Relaxed crystal structures

LaNb7O19 (P321), relaxed in r2SCANh:
{"group": "P321", "cell": {"a": 6.236, "c": 20.056}, "sites": [["La", "2d", "1/3", "2/3", 0.1538], ["Nb", "2d", "1/3", "2/3", 0.8414], ["Nb", "3e", 0.6448, 0, 0], ["Nb", "3f", 0.359, 0, 0.5], ["Nb", "6g", 0.0002, 0.3588, 0.3125], ["O", "2d", "1/3", "2/3", 0.0226], ["O", "2d", "1/3", "2/3", 0.2857], ["O", "2d", "1/3", "2/3", 0.5108], ["O", "2d", "1/3", "2/3", 0.6821], ["O", "3e", 0.243, 0, 0], ["O", "3f", 0.7567, 0, 0.5], ["O", "6g", -0.0002, 0.7544, 0.6927], ["O", "6g", 0.0342, 0.4126, 0.4032], ["O", "6g", 0.0539, 0.429, 0.7907], ["O", "6g", 0.0577, 0.6206, 0.9059]]}

LaNb3O6 (P6322), relaxed in r2SCANh:
{"group": "P6_322", "cell": {"a": 5.051, "c": 12.263}, "sites": [["La", "2c", "1/3", "2/3", 0.25], ["Nb", "6g", 0.3319, 0, 0], ["O", "12i", 0.6639, -0.0022, 0.1057]]}

ScNb3O6 (P6322), relaxed in r2SCANh:
{"group": "P6_322", "cell": {"a": 5.028, "c": 10.774}, "sites": [["Sc", "2c", "1/3", "2/3", 0.25], ["Nb", "6g", 0.3309, 0, 0], ["O", "12i", 0.6541, -0.0113, 0.1209]]}

AlNb3O6 (P6322), relaxed in r2SCANh:
{"group": "P6_322", "cell": {"a": 5.006, "c": 10.02}, "sites": [["Al", "2c", "1/3", "2/3", 0.25], ["Nb", "6g", 0.3304, 0, 0], ["O", "12i", 0.6389, -0.0257, 0.1316]]}

HfNb4O8 (Cmce), relaxed in r2SCANh:
{"group": "Cmce", "cell": {"a": 5.845, "b": 10.053, "c": 10.776}, "sites": [["Hf", "4a", 0, 0, 0], ["Nb", "8f", 0, 0.1628, 0.2593], ["Nb", "8e", 0.25, 0.4087, 0.25], ["O", "8f", 0, 0.3243, 0.1417], ["O", "8f", 0, 0.8363, 0.1219], ["O", "16g", 0.2368, 0.0759, 0.1277]]}

ScNb3O6 (P63/mcm), relaxed in r2SCANh:
{"group": "P6_3/mcm", "cell": {"a": 5.029, "c": 10.759}, "sites": [["Sc", "2b", 0, 0, 0], ["Nb", "6g", 0.3385, 0, 0.25], ["O", "12k", 0.679, 0, 0.1291]]}

LuNb3O6 (P63/mcm), relaxed in r2SCANh:
{"group": "P6_3/mcm", "cell": {"a": 5.037, "c": 11.287}, "sites": [["Lu", "2b", 0, 0, 0], ["Nb", "6g", 0.3378, 0, 0.25], ["O", "12k", 0.675, 0, 0.1347]]}

LaScNb6O12 (P-31m), relaxed in r2SCANh:
{"group": "P-31m", "cell": {"a": 5.04, "c": 11.51}, "sites": [["Sc", "1a", 0, 0, 0], ["La", "1b", 0, 0, 0.5], ["Nb", "6k", 0.3373, 0, 0.2335], ["O", "6k", 0.6792, 0, 0.1206], ["O", "6k", 0.6697, 0, 0.3463]]}

ScNb3O6 (R-3), relaxed in r2SCANh:
{"group": "R-3", "cell": {"a": 8.163, "c": 14.141}, "sites": [["Sc", "6c", 0, 0, 0.2792], ["Nb", "18f", 0.2188, 0.1949, 0.0786], ["O", "18f", 0.4109, 0.1667, -0.0037], ["O", "18f", 0.024, 0.2052, 0.1728]]}

ScNb3O6 (R-3c), relaxed in r2SCANh:
{"group": "R-3c", "cell": {"a": 5.028, "c": 32.337}, "sites": [["Sc", "6b", 0, 0, 0], ["Nb", "18e", 0.3309, 0, 0.25], ["O", "36f", 0.3208, -0.0013, 0.0431]]}

ScNb3O6 (P-62m), relaxed in r2SCANh:
{"group": "P-62m", "cell": {"a": 5.016, "c": 5.467}, "sites": [["Sc", "1a", 0, 0, 0], ["Nb", "3g", 0.3382, 0, 0.5], ["O", "6i", 0.6815, 0, 0.2615]]}
